Relaxed structures from a DFT study of interstitial F in amorphous In-Zn oxide (In:Zn = 2:1)

They can include metastable forms and reference structures, such as a clean host or a free molecule. Learned potentials proposed many of the starting structures, and made any amorphous part.

A periodic cell (FIn48O96Zn24, charge -1), relaxed in r2SCAN:
169
Lattice="12.9793 0 0 0 12.9793 0 0 0 12.9793" pbc="T T T"
O 10.576 5.15 0.071
In 7.415 1.575 0.249
Zn 10.332 3.242 0.398
In 12.549 10.981 0.449
O 0.348 1.749 0.488
In 4.267 7.639 0.5
O 10.925 12.457 0.548
O 4.729 5.628 0.587
O 2.172 7.003 0.631
In 10.313 8.636 0.557
Zn 7.668 6.781 0.738
O 12.075 7.266 0.78
Zn 7.12 9.929 0.781
O 8.973 10.421 0.759
O 5.314 1.331 0.92
In 2.682 4.882 1.008
O 6.298 8.182 1.04
O 8.527 3.088 1.055
O 3.985 9.683 1.107
Zn 1.887 0.553 1.266
O 7.759 0.106 1.733
In 5.682 12.36 1.815
Zn 0.704 7.334 1.94
O 9.269 7.365 1.907
O 11.433 9.858 1.866
O 0.761 12.006 1.907
In 0.291 3.172 1.993
In 2.32 10.518 2.027
O 11.214 3.707 2.178
In 10.87 5.918 2.178
In 9.692 11.929 2.237
O 3.505 12.439 2.241
O 2.115 2.044 2.512
O 1.032 5.122 2.51
O 7.245 5.707 2.486
O 3.894 4.068 2.64
In 4.225 2.025 2.743
Zn 8.319 4.106 2.672
O 6.453 10.59 2.685
In 5.228 5.605 2.76
O 3.948 7.295 2.891
In 5.091 9.062 2.91
O 1.179 8.975 3.017
O 9.887 0.823 3.379
O 12.177 7.063 3.484
Zn 12.831 12.782 3.496
O 5.678 0.693 3.607
O 12.693 1.805 3.628
In 12.079 9.331 3.736
In 7.751 0.932 3.851
O 9.626 5.41 3.9
In 8.315 7.078 3.892
O 11.441 11.536 3.936
In 10.758 2.611 4.009
O 3.524 10.19 3.975
O 8.581 11.72 4.04
Zn 3.233 12.404 4.149
O 8.318 2.987 4.253
Zn 2.597 8.189 4.254
O 6.467 8.191 4.296
In 0.421 5.647 4.483
In 7.465 10.114 4.568
O 9.172 8.871 4.679
In 1.418 2.115 4.835
O 3.547 2.072 4.817
O 5.475 5.072 4.776
O 1.335 12.895 4.814
O 11.88 4.22 5.038
In 10.126 12.469 5.307
O 1.695 4.238 5.417
Zn 7.27 4.193 5.509
In 3.842 4.052 5.614
O 1.423 7.183 5.616
O 3.948 8.199 5.809
O 12.03 9.251 5.775
O 10.71 1.475 5.917
O 7.66 6.199 5.864
In 5.611 6.892 5.933
O 8.104 0.491 6.011
In 10.276 5.105 5.977
O 3.61 12.336 6.041
F 5.994 2.768 6.057
In 4.06 10.272 6.105
O 6.243 10.662 6.189
Zn 4.446 1.278 6.353
In 10.116 9.088 6.536
Zn 0.511 8.59 6.768
In 1.509 12.167 6.782
O 10.169 6.972 6.875
O 9.941 11.169 6.94
O 0.79 2.209 6.976
O 8.769 3.988 6.997
O 4.139 5.623 7.041
Zn 2.827 7.034 7.005
O 1.892 10.081 7.001
Zn 6.806 12.504 7.044
In 9.065 1.947 7.2
Zn 0.667 4.25 7.215
Zn 12.076 1.388 7.281
O 3.563 2.861 7.38
Zn 8.089 7.045 7.589
O 12.604 12.519 7.615
O 11.802 4.706 7.846
O 5.366 0.585 7.866
O 6.056 7.581 7.886
O 8.454 9.067 7.986
In 6.411 9.67 8.207
O 4.379 10.395 8.261
O 0.049 7.675 8.451
O 10.791 1.885 8.676
In 2.101 2.071 8.696
O 1.86 4.835 8.708
In 11.163 6.616 8.679
O 2.252 12.927 8.671
In 4.079 4.389 8.81
In 9.161 11.194 8.83
O 7.106 11.593 8.781
O 8.025 1.348 8.9
O 6.204 3.927 8.934
Zn 8.038 4.453 8.866
O 2.943 7.76 8.873
In 2.472 9.789 9.078
In 4.232 12.34 9.168
O 8.746 6.333 9.34
In 6.072 1.923 9.424
Zn 1.381 6.542 9.421
O 10.56 8.568 9.417
In 12.574 12.273 9.624
In 11.574 3.537 9.719
In 4.877 7.518 9.847
O 0.602 10.404 9.757
O 3.784 2.407 10.007
O 0.497 2.452 10.078
O 10.482 12.343 10.071
O 9.307 3.718 10.188
O 6.424 8.828 10.24
In 8.53 8.4 10.274
In 9.46 1.486 10.396
In 12.316 8.917 10.373
O 11.477 5.523 10.495
O 4.468 5.616 10.475
O 5.452 0.2 10.652
O 8.494 10.507 10.748
O 3.326 11.04 10.669
Zn 6.928 11.891 11.035
O 0.636 7.397 11.114
In 9.274 5.485 11.408
O 6.284 2.639 11.647
O 3.825 8.432 11.565
O 0.029 12.447 11.627
Zn 1.909 11.845 11.698
O 8.347 0.282 11.772
O 10.907 2.259 11.761
In 1.511 2.613 11.896
In 5.577 4.599 11.914
In 4.391 1.565 11.994
O 9.22 7.588 12.048
O 11.347 9.896 12.013
In 9.761 11.518 12.021
Zn 4.491 10.256 12.095
O 7.354 5.59 12.215
Zn 1.883 8.406 12.216
O 2.559 0.614 12.341
In 12.516 5.892 12.284
Zn 11.937 0.858 12.548
O 3.369 3.389 12.595
O 6.018 11.245 12.752
O 0.811 4.385 12.872
O 1.477 10.193 12.916

A periodic cell (FIn48O96Zn24, charge -1), relaxed in HSE06:
169
Lattice="12.9793 0 0 0 12.9793 0 0 0 12.9793" pbc="T T T"
O 10.566 5.144 0.072
In 7.393 1.577 0.244
Zn 10.319 3.242 0.405
O 0.335 1.755 0.499
In 4.273 7.629 0.503
In 12.547 10.971 0.458
O 10.919 12.434 0.549
O 4.731 5.626 0.559
O 2.182 6.993 0.639
In 10.316 8.632 0.564
Zn 7.667 6.789 0.745
O 12.066 7.241 0.776
Zn 7.117 9.945 0.785
O 8.982 10.427 0.772
O 5.298 1.318 0.903
In 2.681 4.877 0.987
O 6.294 8.191 1.036
O 8.512 3.068 1.056
O 3.972 9.665 1.107
Zn 1.892 0.548 1.261
O 7.748 0.121 1.734
In 5.676 12.375 1.822
Zn 0.699 7.323 1.934
O 9.273 7.362 1.908
O 11.475 9.812 1.855
O 0.767 11.995 1.908
In 0.298 3.163 2.009
In 2.319 10.508 2.018
O 11.22 3.706 2.191
In 10.868 5.917 2.181
In 9.652 11.976 2.222
O 3.509 12.412 2.244
O 2.121 2.023 2.518
O 1.055 5.086 2.526
O 7.227 5.71 2.493
O 3.917 4.055 2.576
In 4.218 2.031 2.746
Zn 8.307 4.106 2.66
O 6.431 10.602 2.685
In 5.215 5.6 2.751
O 3.963 7.295 2.88
In 5.087 9.063 2.899
O 1.187 8.974 3.013
O 9.875 0.839 3.385
O 12.198 7.041 3.47
Zn 12.84 12.777 3.506
O 5.688 0.729 3.585
O 12.709 1.815 3.648
In 12.105 9.329 3.722
In 7.75 0.954 3.858
O 9.616 5.435 3.897
In 8.296 7.079 3.883
O 11.43 11.54 3.923
In 10.776 2.605 4.02
O 3.527 10.176 3.978
O 8.573 11.725 4.031
Zn 3.208 12.383 4.147
O 8.308 2.998 4.245
Zn 2.606 8.189 4.257
O 6.459 8.199 4.283
In 0.422 5.631 4.48
In 7.45 10.121 4.551
O 9.127 8.866 4.69
O 3.542 2.097 4.822
O 5.43 5.09 4.768
O 1.332 12.901 4.842
In 1.425 2.114 4.858
O 11.849 4.237 5.042
In 10.114 12.458 5.295
O 1.688 4.235 5.424
Zn 7.263 4.196 5.508
In 3.831 4.061 5.642
O 1.427 7.172 5.612
O 12.012 9.22 5.746
O 3.953 8.205 5.815
O 10.714 1.447 5.921
O 7.645 6.192 5.858
In 5.608 6.897 5.921
O 8.11 0.502 6.008
In 10.25 5.125 5.962
O 3.616 12.325 6.029
F 5.98 2.791 6.061
In 4.072 10.271 6.105
O 6.249 10.657 6.18
Zn 4.427 1.284 6.365
In 10.103 9.086 6.51
Zn 0.501 8.586 6.756
In 1.531 12.172 6.798
O 10.164 6.973 6.883
O 9.956 11.162 6.936
O 0.796 2.21 6.995
O 8.787 3.977 6.992
Zn 2.839 7.03 7.009
O 1.89 10.091 7.006
Zn 6.809 12.505 7.037
O 4.157 5.623 7.053
In 9.082 1.942 7.203
Zn 0.684 4.251 7.244
Zn 12.082 1.373 7.293
O 3.552 2.868 7.391
Zn 8.081 7.05 7.592
O 12.644 12.523 7.652
O 5.374 0.585 7.865
O 11.813 4.713 7.864
O 6.059 7.604 7.858
O 8.474 9.079 7.994
In 6.423 9.673 8.2
O 4.39 10.404 8.255
O 0.046 7.676 8.447
O 10.793 1.886 8.686
In 2.108 2.067 8.713
O 1.891 4.872 8.703
In 11.174 6.615 8.674
O 2.302 12.942 8.652
In 4.09 4.389 8.816
In 9.158 11.17 8.821
O 7.122 11.589 8.767
O 8.033 1.384 8.906
O 6.208 3.912 8.943
Zn 8.049 4.436 8.871
O 2.952 7.787 8.878
In 2.474 9.806 9.066
In 4.254 12.337 9.167
O 8.727 6.332 9.345
In 6.068 1.92 9.421
Zn 1.387 6.565 9.429
O 10.568 8.533 9.449
In 12.536 12.215 9.634
In 11.567 3.546 9.708
In 4.877 7.532 9.837
O 0.596 10.378 9.757
O 3.797 2.417 9.997
O 0.512 2.506 10.08
O 10.466 12.316 10.062
O 9.327 3.726 10.2
O 6.437 8.812 10.212
In 8.536 8.396 10.277
In 9.461 1.492 10.399
In 12.315 8.901 10.39
O 11.477 5.525 10.495
O 4.52 5.627 10.454
O 5.449 0.214 10.647
O 8.496 10.502 10.746
O 3.323 11.037 10.656
O 0.627 7.397 11.127
Zn 6.933 11.909 11.053
In 9.289 5.499 11.403
O 3.838 8.42 11.575
O 0.019 12.441 11.614
O 6.262 2.655 11.663
Zn 1.905 11.849 11.69
O 8.352 0.291 11.777
O 10.892 2.236 11.772
In 1.477 2.62 11.912
In 5.617 4.626 11.898
In 4.37 1.59 11.986
O 9.228 7.599 12.049
O 11.35 9.896 12.019
In 9.761 11.501 12.018
Zn 4.478 10.253 12.103
O 7.386 5.587 12.224
Zn 1.893 8.398 12.226
O 2.55 0.62 12.332
In 12.5 5.88 12.284
Zn 11.934 0.844 12.557
O 3.32 3.38 12.585
O 6.01 11.247 12.753
O 0.795 4.394 12.88
O 1.472 10.195 12.916

A periodic cell (In48O96Zn24), relaxed in r2SCAN:
168
Lattice="12.9793 0 0 0 12.9793 0 0 0 12.9793" pbc="T T T"
O 10.579 5.16 0.072
In 7.426 1.584 0.245
Zn 10.344 3.252 0.396
In 12.561 10.991 0.442
O 0.373 1.755 0.492
In 4.297 7.63 0.52
In 10.326 8.644 0.561
O 10.937 12.473 0.553
O 4.744 5.617 0.659
O 2.201 7.014 0.655
Zn 7.68 6.793 0.75
O 12.083 7.266 0.785
Zn 7.13 9.942 0.795
O 8.985 10.431 0.771
O 5.327 1.359 0.911
O 8.54 3.093 1.052
In 2.692 4.9 1.056
O 6.314 8.191 1.056
O 3.995 9.666 1.121
Zn 1.908 0.557 1.263
O 7.763 0.111 1.727
In 5.683 12.37 1.808
Zn 0.705 7.353 1.936
O 9.285 7.369 1.918
O 11.457 9.86 1.862
O 0.777 12.009 1.901
In 0.301 3.184 1.986
In 2.319 10.504 2.01
O 11.223 3.718 2.18
In 10.872 5.917 2.184
In 9.708 11.944 2.245
O 3.51 12.434 2.22
O 2.138 2.054 2.52
O 1.031 5.139 2.515
O 7.26 5.724 2.523
In 4.242 2.041 2.745
Zn 8.319 4.104 2.66
O 6.453 10.602 2.692
O 3.872 4.101 2.756
In 5.262 5.589 2.837
In 5.101 9.062 2.924
O 3.98 7.271 2.953
O 1.181 8.973 3.024
O 9.879 0.868 3.383
O 12.154 7.075 3.498
Zn 12.836 12.777 3.481
O 5.676 0.709 3.604
O 12.709 1.802 3.607
In 12.071 9.337 3.74
In 7.75 0.932 3.828
O 9.622 5.397 3.933
In 8.355 7.116 3.895
O 11.416 11.56 3.914
In 10.796 2.622 4.012
O 3.524 10.191 3.979
O 8.575 11.757 4.048
Zn 3.21 12.355 4.122
O 8.198 2.999 4.249
Zn 2.6 8.192 4.26
O 6.483 8.197 4.303
In 0.418 5.674 4.476
In 7.473 10.131 4.564
O 9.201 8.914 4.675
In 1.427 2.099 4.818
O 3.586 2.084 4.833
O 1.331 12.89 4.815
O 5.584 4.903 4.872
O 11.905 4.218 5.032
In 10.125 12.501 5.304
O 1.661 4.234 5.396
Zn 7.433 4.341 5.45
In 3.755 4.104 5.564
O 1.423 7.191 5.621
O 3.964 8.196 5.811
O 12.039 9.297 5.783
O 10.735 1.491 5.923
O 7.684 6.285 5.87
In 5.625 6.888 5.948
O 8.076 0.569 6.007
In 10.351 5.134 6.007
O 3.584 12.31 6.021
In 4.072 10.26 6.107
O 6.25 10.673 6.184
Zn 4.261 1.185 6.399
In 10.125 9.127 6.547
Zn 0.505 8.597 6.775
In 1.496 12.149 6.788
O 10.192 7.003 6.888
O 9.924 11.213 6.943
O 0.824 2.218 6.976
O 8.791 4.007 6.961
O 4.122 5.648 6.992
Zn 2.824 7.073 7.021
O 1.902 10.072 7.01
Zn 6.813 12.509 7.013
In 9.105 1.965 7.22
Zn 0.668 4.256 7.214
Zn 12.107 1.4 7.291
O 3.621 2.882 7.333
Zn 8.112 7.084 7.612
O 12.613 12.53 7.635
O 5.385 0.626 7.813
O 11.809 4.723 7.842
O 6.068 7.586 7.896
O 8.475 9.097 8.001
In 6.423 9.678 8.209
O 4.389 10.399 8.255
O 0.069 7.678 8.46
O 2.317 12.97 8.624
O 10.818 1.906 8.681
In 2.132 2.114 8.7
O 6.248 3.86 8.664
O 1.897 4.833 8.685
In 11.175 6.634 8.699
In 4.139 4.405 8.767
In 9.138 11.256 8.832
O 7.079 11.614 8.769
O 8.059 1.324 8.901
Zn 8.047 4.476 8.855
O 2.966 7.759 8.893
In 2.487 9.79 9.088
In 4.272 12.341 9.151
In 6.105 1.93 9.413
O 8.748 6.341 9.351
Zn 1.399 6.534 9.421
O 10.577 8.565 9.448
In 12.563 12.268 9.64
In 11.593 3.546 9.737
O 0.617 10.414 9.76
In 4.907 7.525 9.862
O 3.827 2.451 9.985
O 0.531 2.486 10.085
O 10.482 12.368 10.082
O 9.299 3.728 10.183
O 6.441 8.85 10.245
In 8.548 8.431 10.29
In 9.475 1.502 10.408
O 4.588 5.588 10.435
In 12.341 8.92 10.389
O 11.489 5.524 10.5
O 5.469 0.216 10.634
O 8.494 10.541 10.746
O 3.348 11.048 10.666
O 0.658 7.389 11.121
Zn 6.93 11.901 11.054
In 9.265 5.493 11.416
O 6.301 2.659 11.611
O 3.852 8.416 11.581
O 0.046 12.458 11.634
Zn 1.93 11.859 11.692
O 8.354 0.298 11.777
O 10.932 2.279 11.757
In 1.535 2.635 11.909
In 4.409 1.58 11.976
In 5.565 4.595 11.985
O 11.353 9.908 12.014
In 9.766 11.531 12.032
O 9.208 7.598 12.067
Zn 4.502 10.249 12.099
Zn 1.907 8.399 12.224
O 2.578 0.638 12.328
O 7.356 5.578 12.253
In 12.524 5.892 12.29
Zn 11.955 0.872 12.554
O 3.406 3.417 12.62
O 6.017 11.255 12.761
O 0.831 4.394 12.893
O 1.492 10.194 12.906
